Relaxed structures: R-3m NaLuS2(0001) on R-3m RbDyO2(0001)

6 cells of NaLuS2(0001) on 8 of RbDyO2(0001), with [1-100] along [1-210]; the film is strained by +3.6% and +3.6% in the plane and −2.5% along its normal. The learned potential PET-MAD placed the film on the substrate, for up to three pairs of terminations. DFT then relaxed up to 6 Å on each side of the interface, with the rest of the substrate held and the rest of the film rigid, and the same atoms of each slab alone.

The interface (24 Dy, 18 Lu, 18 Na, 48 O, 24 Rb and 36 S atoms), relaxed in r2SCAN+rVV10:
168
Lattice="-6.9329 0 0 0 -12.0081 0 0 0 51.84" pbc="T T F"
Rb -5.33 -9.084 6.736
Rb -0.13 -6.082 6.736
Rb -1.863 -3.079 6.736
Rb -3.597 -0.077 6.736
O -3.535 -10.044 8.572
O -5.268 -7.042 8.572
O -0.069 -4.04 8.572
O -1.802 -1.038 8.572
O -6.892 -9.98 8.682
O -1.693 -6.978 8.682
O -3.426 -3.976 8.682
O -5.159 -0.974 8.682
Dy -1.727 -11.001 9.666
Dy -3.46 -7.999 9.666
Dy -5.193 -4.997 9.666
Dy -6.926 -1.995 9.666
Dy -5.216 -11.014 9.814
Dy -0.016 -8.012 9.814
Dy -1.749 -5.01 9.814
Dy -3.482 -2.008 9.814
O -3.446 -11.993 10.935
O -5.179 -8.991 10.935
O -1.773 -9.027 10.882
O -6.912 -5.989 10.935
O -3.506 -6.024 10.882
O -5.239 -3.023 10.882
O -1.713 -2.987 10.935
O -0.04 -0.021 10.882
Rb -3.466 -10.007 12.981
Rb 0 -10.007 12.981
Rb -5.2 -7.005 12.981
Rb -1.733 -7.005 12.981
Rb -3.466 -4.003 12.981
Rb 0 -4.003 12.981
Rb -5.2 -1.001 12.981
Rb -1.733 -1.001 12.981
O -5.2 -11.007 15.075
O -1.733 -11.007 15.075
O -3.466 -8.005 15.075
O 0 -8.005 15.075
O -5.2 -5.003 15.075
O -1.733 -5.003 15.075
O -3.466 -2.001 15.075
O 0 -2.001 15.075
Dy -5.2 -9.006 16.219
Dy -1.733 -9.006 16.219
Dy -3.466 -6.004 16.219
Dy 0 -6.004 16.219
Dy -5.2 -3.002 16.219
Dy -1.733 -3.002 16.219
Dy -3.466 0 16.219
Dy 0 0 16.219
O -3.466 -10.007 17.363
O 0 -10.007 17.363
O -5.2 -7.005 17.363
O -1.733 -7.005 17.363
O -3.466 -4.003 17.363
O 0 -4.003 17.363
O -5.2 -1.001 17.363
O -1.733 -1.001 17.363
Rb -5.2 -11.007 19.457
Rb -1.733 -11.007 19.457
Rb -3.466 -8.005 19.457
Rb 0 -8.005 19.457
Rb -5.2 -5.003 19.457
Rb -1.733 -5.003 19.457
Rb -3.466 -2.001 19.457
Rb 0 -2.001 19.457
O -6.915 -6.009 21.527
O -3.476 -6.013 21.542
O -5.192 -2.981 21.508
O -1.737 -2.967 21.534
O -0.015 -0.019 21.548
O -3.452 -11.992 21.616
O -5.155 -9.027 21.604
O -1.772 -9.043 21.593
Dy -0.001 -4.015 22.613
Dy -6.932 -10.007 22.67
Dy -5.186 -7.002 22.743
Dy -1.738 -7.009 22.729
Dy -3.463 -4.032 22.656
Dy -5.188 -0.998 22.664
Dy -1.746 -1.007 22.71
Dy -3.464 -9.985 22.813
O -1.701 -4.99 23.727
O -6.93 -7.966 23.762
O -5.217 -4.924 23.806
O -5.283 -11.062 23.878
O -1.634 -11.068 23.903
O -3.463 -7.986 23.898
O -6.897 -2.024 23.901
O -3.515 -2.032 23.857
Na -5.189 -3.049 25.235
Na -6.883 -0.23 25.304
Rb -6.877 -5.899 25.803
Rb -1.912 -3.248 25.778
Rb -3.46 -11.623 25.923
Rb -0.004 -9.398 25.976
Na -3.45 -7.516 26.163
S -5.778 -3.505 28.037
S -5.812 -11.532 28.132
S -2.294 -5.552 28.111
S -2.326 -9.475 28.154
S -5.696 -7.535 28.189
S -2.289 -1.463 28.241
Lu -4.587 -5.491 29.52
Lu -4.628 -1.52 29.527
Lu -1.149 -11.507 29.59
Lu -4.603 -9.526 29.592
Lu -1.145 -7.503 29.584
Lu -1.127 -3.505 29.555
S -3.473 -11.518 31
S -6.92 -9.505 31.003
S -3.443 -7.498 30.997
S -6.901 -5.495 30.965
S -3.454 -3.516 30.959
S -6.909 -1.521 30.99
Na -5.761 -11.512 32.755
Na -2.295 -9.511 32.755
Na -5.761 -7.51 32.755
Na -2.295 -5.508 32.755
Na -5.761 -3.507 32.755
Na -2.295 -1.506 32.755
S -1.14 -11.514 34.519
S -4.606 -9.512 34.519
S -1.14 -7.511 34.519
S -4.606 -5.51 34.519
S -1.14 -3.509 34.519
S -4.606 -1.507 34.519
Lu -3.451 -11.513 35.941
Lu -6.918 -9.511 35.941
Lu -3.451 -7.51 35.941
Lu -6.918 -5.509 35.941
Lu -3.451 -3.507 35.941
Lu -6.918 -1.506 35.941
S -5.761 -11.513 37.362
S -2.295 -9.511 37.362
S -5.761 -7.51 37.362
S -2.295 -5.509 37.362
S -5.761 -3.507 37.362
S -2.295 -1.506 37.362
Na -1.139 -11.512 39.127
Na -4.606 -9.511 39.127
Na -1.139 -7.51 39.127
Na -4.606 -5.508 39.127
Na -1.139 -3.507 39.127
Na -4.606 -1.506 39.127
S -3.428 -11.513 40.883
S -0.006 -9.511 40.885
S -3.428 -7.511 40.883
S -0.006 -5.508 40.885
S -3.428 -3.508 40.883
S -0.006 -1.506 40.885
Lu -5.731 -11.512 42.281
Lu -2.32 -9.514 42.339
Lu -5.731 -7.509 42.281
Lu -2.32 -5.511 42.339
Lu -5.731 -3.507 42.281
Lu -2.32 -1.509 42.339
S -4.618 -9.509 43.721
S -4.618 -5.507 43.721
S -4.618 -1.504 43.721
S -1.119 -11.511 43.778
S -1.119 -7.509 43.778
S -1.119 -3.506 43.778
Na -6.884 -9.509 45.094
Na -6.884 -5.506 45.094
Na -6.884 -1.504 45.094

The strained slab of R-3m NaLuS2(0001) alone (18 Lu, 18 Na and 36 S atoms), relaxed in r2SCAN+rVV10:
72
Lattice="-6.9329 0 0 0 -12.0081 0 0 0 32" pbc="T T F"
Na -3.453 -7.616 6.819
Na -3.454 -3.509 6.885
Na -6.908 -1.392 6.856
S -2.284 -9.514 8.241
S -5.731 -7.507 8.23
S -2.311 -5.522 8.177
S -5.765 -3.471 8.187
S -2.282 -1.518 8.2
S -5.749 -11.511 8.257
Lu -1.124 -11.462 9.629
Lu -4.593 -9.516 9.622
Lu -1.099 -7.544 9.601
Lu -4.619 -5.548 9.655
Lu -1.13 -3.521 9.66
Lu -4.606 -1.459 9.674
S -3.442 -3.51 11.045
S -3.427 -11.515 11.077
S -6.905 -9.504 11.075
S -3.425 -7.498 11.064
S -6.918 -5.505 11.05
S -6.921 -1.516 11.062
Na -5.751 -11.511 12.834
Na -2.285 -9.509 12.834
Na -5.751 -7.508 12.834
Na -2.285 -5.507 12.834
Na -5.751 -3.505 12.834
Na -2.285 -1.504 12.834
S -1.13 -11.512 14.598
S -4.596 -9.511 14.598
S -1.13 -7.51 14.598
S -4.596 -5.508 14.598
S -1.13 -3.507 14.598
S -4.596 -1.506 14.598
Lu -3.441 -11.511 16.019
Lu -6.908 -9.51 16.019
Lu -3.441 -7.508 16.019
Lu -6.908 -5.507 16.019
Lu -3.441 -3.506 16.019
Lu -6.908 -1.504 16.019
S -5.752 -11.511 17.441
S -2.285 -9.51 17.441
S -5.752 -7.508 17.441
S -2.285 -5.507 17.441
S -5.752 -3.506 17.441
S -2.285 -1.504 17.441
Na -1.129 -11.511 19.206
Na -4.596 -9.509 19.206
Na -1.129 -7.508 19.206
Na -4.596 -5.507 19.206
Na -1.129 -3.505 19.206
Na -4.596 -1.504 19.206
S -3.419 -11.512 20.962
S -6.929 -9.509 20.964
S -3.419 -7.509 20.962
S -6.929 -5.507 20.964
S -3.419 -3.506 20.962
S -6.929 -1.504 20.964
Lu -5.721 -11.51 22.36
Lu -2.311 -9.513 22.418
Lu -5.721 -7.508 22.36
Lu -2.311 -5.51 22.418
Lu -5.721 -3.505 22.36
Lu -2.311 -1.507 22.418
S -4.608 -9.508 23.8
S -4.608 -5.505 23.8
S -4.608 -1.502 23.8
S -1.11 -11.51 23.857
S -1.11 -7.507 23.857
S -1.11 -3.505 23.857
Na -6.874 -9.507 25.173
Na -6.874 -5.505 25.173
Na -6.874 -1.502 25.173
